Relaxed surfaces of Ta2Si (I4/mcm)

Miller indices refer to the conventional cell with roughly a = 6.2 Å, c = 5.0 Å. A slab's termination, or an adsorbate's site, needn't be the most stable one. Unless it was free, the lattice is the bulk crystal's, which may come from another functional.

A (112) slab (8 Si and 16 Ta atoms), relaxed in RPBE:
24
Lattice="5.0876 0 0 0 8.7978 0 0 0 22.9751" pbc="T T F"
Ta 0.642 2.199 7.88
Si 2.002 4.428 7.968
Si 2.002 8.769 7.968
Ta 4.591 5.159 8.342
Ta 4.591 8.037 8.342
Ta 3.203 2.199 8.913
Ta 1.921 6.598 9.536
Ta 0.686 0.753 10.362
Ta 0.686 3.646 10.362
Si 3.197 4.408 10.391
Si 3.197 8.788 10.391
Ta 4.555 6.598 11.083
Ta 3.149 2.199 11.892
Si 4.508 0.009 12.584
Si 4.508 4.39 12.584
Ta 1.931 5.152 12.613
Ta 1.931 8.045 12.613
Ta 0.696 2.199 13.44
Ta 4.501 6.598 14.062
Ta 3.113 0.76 14.633
Ta 3.113 3.638 14.633
Si 0.615 0.029 15.007
Si 0.615 4.37 15.007
Ta 1.975 6.598 15.095

A (112) slab with N added as an adsorbate (1 N, 8 Si and 16 Ta atoms), relaxed in RPBE with the first 13 atoms held:
25
Lattice="5.0876 0 0 0 8.7978 0 0 0 22.9751" pbc="T T F"
Ta 0.642 2.199 6.63
Si 2.002 4.428 6.718
Si 2.002 8.769 6.718
Ta 4.591 5.159 7.092
Ta 4.591 8.037 7.092
Ta 3.203 2.199 7.663
Ta 1.921 6.598 8.286
Ta 0.686 0.753 9.112
Ta 0.686 3.646 9.112
Si 3.197 4.408 9.141
Si 3.197 8.788 9.141
Ta 4.555 6.598 9.833
Ta 3.149 2.199 10.642
Si 4.469 0.012 11.347
Si 4.468 4.387 11.347
Ta 1.893 5.181 11.321
Ta 1.893 8.016 11.321
Ta 0.708 2.199 12.092
Ta 4.47 6.598 12.801
Ta 3.151 0.754 13.563
Ta 3.151 3.644 13.563
Si 0.626 4.41 13.692
Si 0.627 8.786 13.691
Ta 1.988 6.597 13.885
N 3.008 2.199 14.805

A (112) slab with N added as an adsorbate (1 N, 8 Si and 16 Ta atoms), relaxed in RPBE with the first 13 atoms held:
25
Lattice="5.0876 0 0 0 8.7978 0 0 0 22.9751" pbc="T T F"
Ta 0.642 2.199 6.63
Si 2.002 4.428 6.718
Si 2.002 8.769 6.718
Ta 4.591 5.159 7.092
Ta 4.591 8.037 7.092
Ta 3.203 2.199 7.663
Ta 1.921 6.598 8.286
Ta 0.686 0.753 9.112
Ta 0.686 3.646 9.112
Si 3.197 4.408 9.141
Si 3.197 8.788 9.141
Ta 4.555 6.598 9.833
Ta 3.149 2.199 10.642
Si 4.481 0.013 11.326
Si 4.513 4.386 11.332
Ta 1.94 5.146 11.348
Ta 1.905 8.035 11.348
Ta 0.695 2.201 12.184
Ta 4.506 6.599 12.75
Ta 3.099 3.615 13.361
Ta 3.116 0.64 13.518
Si 0.561 0.03 13.728
Si 0.623 4.394 13.735
Ta 2.002 6.653 13.987
N 1.993 8.465 14.876

A (112) slab with N added as an adsorbate (1 N, 8 Si and 16 Ta atoms), relaxed in RPBE with the first 13 atoms held:
25
Lattice="5.0876 0 0 0 8.7978 0 0 0 22.9751" pbc="T T F"
Ta 0.642 2.199 6.63
Si 2.002 4.428 6.718
Si 2.002 8.769 6.718
Ta 4.591 5.159 7.092
Ta 4.591 8.037 7.092
Ta 3.203 2.199 7.663
Ta 1.921 6.598 8.286
Ta 0.686 0.753 9.112
Ta 0.686 3.646 9.112
Si 3.197 4.408 9.141
Si 3.197 8.788 9.141
Ta 4.555 6.598 9.833
Ta 3.149 2.199 10.642
Si 4.501 0.027 11.326
Si 4.501 4.372 11.326
Ta 1.908 5.17 11.331
Ta 1.908 8.027 11.331
Ta 0.724 2.199 12.314
Ta 4.462 6.598 12.751
Ta 3.157 0.68 13.46
Ta 3.157 3.718 13.46
Si 0.59 4.484 13.74
Si 0.59 8.713 13.74
Ta 2.009 6.598 13.921
N 2.105 2.199 14.128

A (112) slab with H added as an adsorbate (1 H, 16 Si and 32 Ta atoms), relaxed in RPBE with the first 24 atoms held:
49
Lattice="5.0876 8.7978 0 -5.0876 8.7978 0 0 0 22.9751" pbc="T T F"
Ta 0.642 2.199 6.63
Ta 0.642 10.997 6.63
Si 2.002 4.428 6.718
Si -3.086 8.769 6.718
Si 2.002 8.769 6.718
Si 2.002 13.226 6.718
Ta -0.496 5.159 7.092
Ta -0.496 8.037 7.092
Ta 4.591 8.037 7.092
Ta -0.496 13.957 7.092
Ta -1.884 10.997 7.663
Ta 3.203 10.997 7.663
Ta -3.166 6.598 8.286
Ta 1.921 6.598 8.286
Ta 0.686 3.646 9.112
Si -1.891 4.408 9.141
Si -1.891 8.788 9.141
Si 3.197 8.788 9.141
Ta -4.401 9.55 9.112
Ta 0.686 9.55 9.112
Ta 0.686 12.444 9.112
Si -1.891 13.206 9.141
Ta -0.532 6.598 9.833
Ta -0.532 15.396 9.833
Ta 3.154 10.997 10.64
Ta -1.94 10.997 10.653
Si -0.578 4.39 11.333
Ta 1.916 5.172 11.341
Ta -3.171 8.025 11.341
Si -0.594 8.812 11.344
Si 4.51 8.807 11.333
Si -0.594 13.182 11.344
Ta 1.93 8.05 11.361
Ta 1.93 13.945 11.361
Ta 0.691 2.199 12.15
Ta 0.71 10.997 12.192
Ta -0.583 6.604 12.798
Ta -0.583 15.391 12.798
Ta -1.963 3.641 13.385
Ta -1.943 9.572 13.45
Ta 3.124 9.558 13.384
Ta -1.943 12.423 13.45
Si 0.633 4.362 13.732
Si -4.455 8.835 13.732
Ta -3.095 6.62 13.848
Ta 1.993 6.577 13.848
Si 0.637 8.818 13.759
Si 0.637 13.176 13.759
H -2.056 10.998 14.752

A (112) slab with H added as an adsorbate (1 H, 16 Si and 32 Ta atoms), relaxed in RPBE with the first 24 atoms held:
49
Lattice="5.0876 8.7978 0 -5.0876 8.7978 0 0 0 22.9751" pbc="T T F"
Ta 0.642 2.199 6.63
Ta 0.642 10.997 6.63
Si 2.002 4.428 6.718
Si -3.086 8.769 6.718
Si 2.002 8.769 6.718
Si 2.002 13.226 6.718
Ta -0.496 5.159 7.092
Ta -0.496 8.037 7.092
Ta 4.591 8.037 7.092
Ta -0.496 13.957 7.092
Ta -1.884 10.997 7.663
Ta 3.203 10.997 7.663
Ta -3.166 6.598 8.286
Ta 1.921 6.598 8.286
Ta 0.686 3.646 9.112
Si -1.891 4.408 9.141
Si -1.891 8.788 9.141
Si 3.197 8.788 9.141
Ta -4.401 9.55 9.112
Ta 0.686 9.55 9.112
Ta 0.686 12.444 9.112
Si -1.891 13.206 9.141
Ta -0.532 6.598 9.833
Ta -0.532 15.396 9.833
Ta -1.928 11.003 10.646
Ta 3.151 10.998 10.651
Si -0.566 4.389 11.336
Si -0.575 8.796 11.35
Si 4.501 8.806 11.331
Si -0.566 13.193 11.326
Ta 1.939 5.157 11.357
Ta -3.163 8.05 11.365
Ta 1.932 8.044 11.362
Ta 1.948 13.957 11.354
Ta 0.695 2.185 12.169
Ta 0.708 10.996 12.202
Ta -0.609 15.397 12.793
Ta -0.572 6.562 12.86
Ta -1.956 3.698 13.394
Ta -1.993 9.559 13.388
Ta 3.099 9.559 13.377
Ta -1.931 12.409 13.381
Si 0.687 4.326 13.73
Si 0.611 13.193 13.731
Ta -3.125 6.64 13.84
Si -4.503 8.83 13.757
Si 0.609 8.814 13.761
Ta 1.985 6.586 13.857
H -1.614 5.507 14.361

A (112) slab with S added as an adsorbate (1 S, 16 Si and 32 Ta atoms), relaxed in RPBE with the first 24 atoms held:
49
Lattice="5.0876 8.7978 0 -5.0876 8.7978 0 0 0 22.9751" pbc="T T F"
Ta 0.642 2.199 6.63
Ta 0.642 10.997 6.63
Si 2.002 4.428 6.718
Si -3.086 8.769 6.718
Si 2.002 8.769 6.718
Si 2.002 13.226 6.718
Ta -0.496 5.159 7.092
Ta -0.496 8.037 7.092
Ta 4.591 8.037 7.092
Ta -0.496 13.957 7.092
Ta -1.884 10.997 7.663
Ta 3.203 10.997 7.663
Ta -3.166 6.598 8.286
Ta 1.921 6.598 8.286
Ta 0.686 3.646 9.112
Si -1.891 4.408 9.141
Si -1.891 8.788 9.141
Si 3.197 8.788 9.141
Ta -4.401 9.55 9.112
Ta 0.686 9.55 9.112
Ta 0.686 12.444 9.112
Si -1.891 13.206 9.141
Ta -0.532 6.598 9.833
Ta -0.532 15.396 9.833
Ta -1.953 10.997 10.649
Ta 3.157 10.997 10.635
Si -0.582 4.394 11.335
Ta 1.918 5.18 11.332
Ta -3.169 8.017 11.333
Ta 1.914 8.043 11.347
Si 4.506 8.803 11.335
Ta 1.914 13.952 11.347
Si -0.613 8.831 11.366
Si -0.613 13.164 11.366
Ta 0.701 2.2 12.15
Ta 0.739 10.997 12.16
Ta -0.593 6.61 12.8
Ta -0.592 15.385 12.8
Ta -1.967 3.629 13.385
Ta 3.121 9.57 13.383
Ta -1.953 9.555 13.581
Ta -1.953 12.44 13.581
Si 0.608 4.38 13.709
Si -4.48 8.817 13.708
Si 0.639 8.817 13.734
Si 0.638 13.178 13.734
Ta -3.101 6.621 13.838
Ta 1.987 6.576 13.837
S -1.851 10.997 15.48

A (112) slab with S added as an adsorbate (1 S, 16 Si and 32 Ta atoms), relaxed in RPBE with the first 24 atoms held:
49
Lattice="5.0876 8.7978 0 -5.0876 8.7978 0 0 0 22.9751" pbc="T T F"
Ta 0.642 2.199 6.63
Ta 0.642 10.997 6.63
Si 2.002 4.428 6.718
Si -3.086 8.769 6.718
Si 2.002 8.769 6.718
Si 2.002 13.226 6.718
Ta -0.496 5.159 7.092
Ta -0.496 8.037 7.092
Ta 4.591 8.037 7.092
Ta -0.496 13.957 7.092
Ta -1.884 10.997 7.663
Ta 3.203 10.997 7.663
Ta -3.166 6.598 8.286
Ta 1.921 6.598 8.286
Ta 0.686 3.646 9.112
Si -1.891 4.408 9.141
Si -1.891 8.788 9.141
Si 3.197 8.788 9.141
Ta -4.401 9.55 9.112
Ta 0.686 9.55 9.112
Ta 0.686 12.444 9.112
Si -1.891 13.206 9.141
Ta -0.532 6.598 9.833
Ta -0.532 15.396 9.833
Ta -1.933 10.993 10.641
Ta 3.142 10.999 10.648
Si -0.577 4.389 11.312
Si -0.576 8.805 11.333
Si 4.506 8.81 11.329
Si -0.578 13.182 11.344
Ta 1.936 5.142 11.412
Ta -3.158 8.047 11.364
Ta 1.931 8.045 11.351
Ta 1.936 13.958 11.365
Ta 0.699 2.197 12.175
Ta 0.681 10.993 12.212
Ta -0.58 6.59 12.781
Ta -0.572 15.414 12.787
Ta -1.988 3.6 13.33
Ta 3.124 9.489 13.408
Ta -1.959 9.56 13.393
Ta -1.935 12.414 13.453
Si 0.524 4.354 13.712
Si 0.622 8.803 13.744
Si -4.446 8.829 13.76
Si 0.639 13.188 13.75
Ta -3.089 6.604 13.862
Ta 2.016 6.602 13.951
S 2.059 4.641 15.473

A (112) slab with N added as an adsorbate (1 N, 16 Si and 32 Ta atoms), relaxed in RPBE with the first 24 atoms held:
49
Lattice="5.0876 8.7978 0 -5.0876 8.7978 0 0 0 22.9751" pbc="T T F"
Ta 0.642 2.199 6.63
Ta 0.642 10.997 6.63
Si 2.002 4.428 6.718
Si -3.086 8.769 6.718
Si 2.002 8.769 6.718
Si 2.002 13.226 6.718
Ta -0.496 5.159 7.092
Ta -0.496 8.037 7.092
Ta 4.591 8.037 7.092
Ta -0.496 13.957 7.092
Ta -1.884 10.997 7.663
Ta 3.203 10.997 7.663
Ta -3.166 6.598 8.286
Ta 1.921 6.598 8.286
Ta 0.686 3.646 9.112
Si -1.891 4.408 9.141
Si -1.891 8.788 9.141
Si 3.197 8.788 9.141
Ta -4.401 9.55 9.112
Ta 0.686 9.55 9.112
Ta 0.686 12.444 9.112
Si -1.891 13.206 9.141
Ta -0.532 6.598 9.833
Ta -0.532 15.396 9.833
Ta 3.163 10.997 10.626
Ta -1.951 10.997 10.665
Si -0.585 4.398 11.335
Ta 1.916 5.185 11.338
Ta -3.171 8.012 11.338
Ta 1.913 8.047 11.346
Si 4.503 8.799 11.335
Ta 1.912 13.947 11.346
Si -0.61 8.826 11.357
Si -0.61 13.168 11.356
Ta 0.675 2.199 12.132
Ta 0.75 10.997 12.147
Ta -0.594 6.607 12.81
Ta -0.594 15.388 12.809
Ta -1.958 3.634 13.39
Ta 3.129 9.565 13.389
Ta -1.938 9.561 13.582
Ta -1.937 12.434 13.582
Si 0.611 4.394 13.713
Si -4.477 8.803 13.713
Si 0.646 8.824 13.737
Si 0.646 13.171 13.737
Ta -3.1 6.601 13.85
Ta 1.988 6.597 13.85
N -2.018 10.997 14.84

A (112) slab with N added as an adsorbate (1 N, 16 Si and 32 Ta atoms), relaxed in RPBE with the first 24 atoms held:
49
Lattice="5.0876 8.7978 0 -5.0876 8.7978 0 0 0 22.9751" pbc="T T F"
Ta 0.642 2.199 6.63
Ta 0.642 10.997 6.63
Si 2.002 4.428 6.718
Si -3.086 8.769 6.718
Si 2.002 8.769 6.718
Si 2.002 13.226 6.718
Ta -0.496 5.159 7.092
Ta -0.496 8.037 7.092
Ta 4.591 8.037 7.092
Ta -0.496 13.957 7.092
Ta -1.884 10.997 7.663
Ta 3.203 10.997 7.663
Ta -3.166 6.598 8.286
Ta 1.921 6.598 8.286
Ta 0.686 3.646 9.112
Si -1.891 4.408 9.141
Si -1.891 8.788 9.141
Si 3.197 8.788 9.141
Ta -4.401 9.55 9.112
Ta 0.686 9.55 9.112
Ta 0.686 12.444 9.112
Si -1.891 13.206 9.141
Ta -0.532 6.598 9.833
Ta -0.532 15.396 9.833
Ta 3.133 10.997 10.648
Ta -1.939 11.001 10.657
Si -0.579 4.382 11.33
Si 4.502 8.809 11.316
Si -0.576 13.194 11.336
Ta 1.936 13.942 11.349
Ta 1.931 5.154 11.369
Ta -3.162 8.038 11.361
Ta 1.927 8.038 11.359
Si -0.59 8.815 11.351
Ta 0.696 2.197 12.182
Ta 0.68 11.013 12.221
Ta -0.584 6.576 12.78
Ta -0.588 15.415 12.775
Ta -1.982 3.669 13.388
Ta 3.1 9.562 13.356
Ta -1.975 12.422 13.374
Ta -1.992 9.471 13.521
Si 0.627 8.804 13.737
Si 0.627 4.367 13.755
Si -4.573 8.847 13.762
Si 0.616 13.211 13.754
Ta 1.989 6.592 13.863
Ta -3.101 6.677 13.98
N -3.111 8.493 14.876
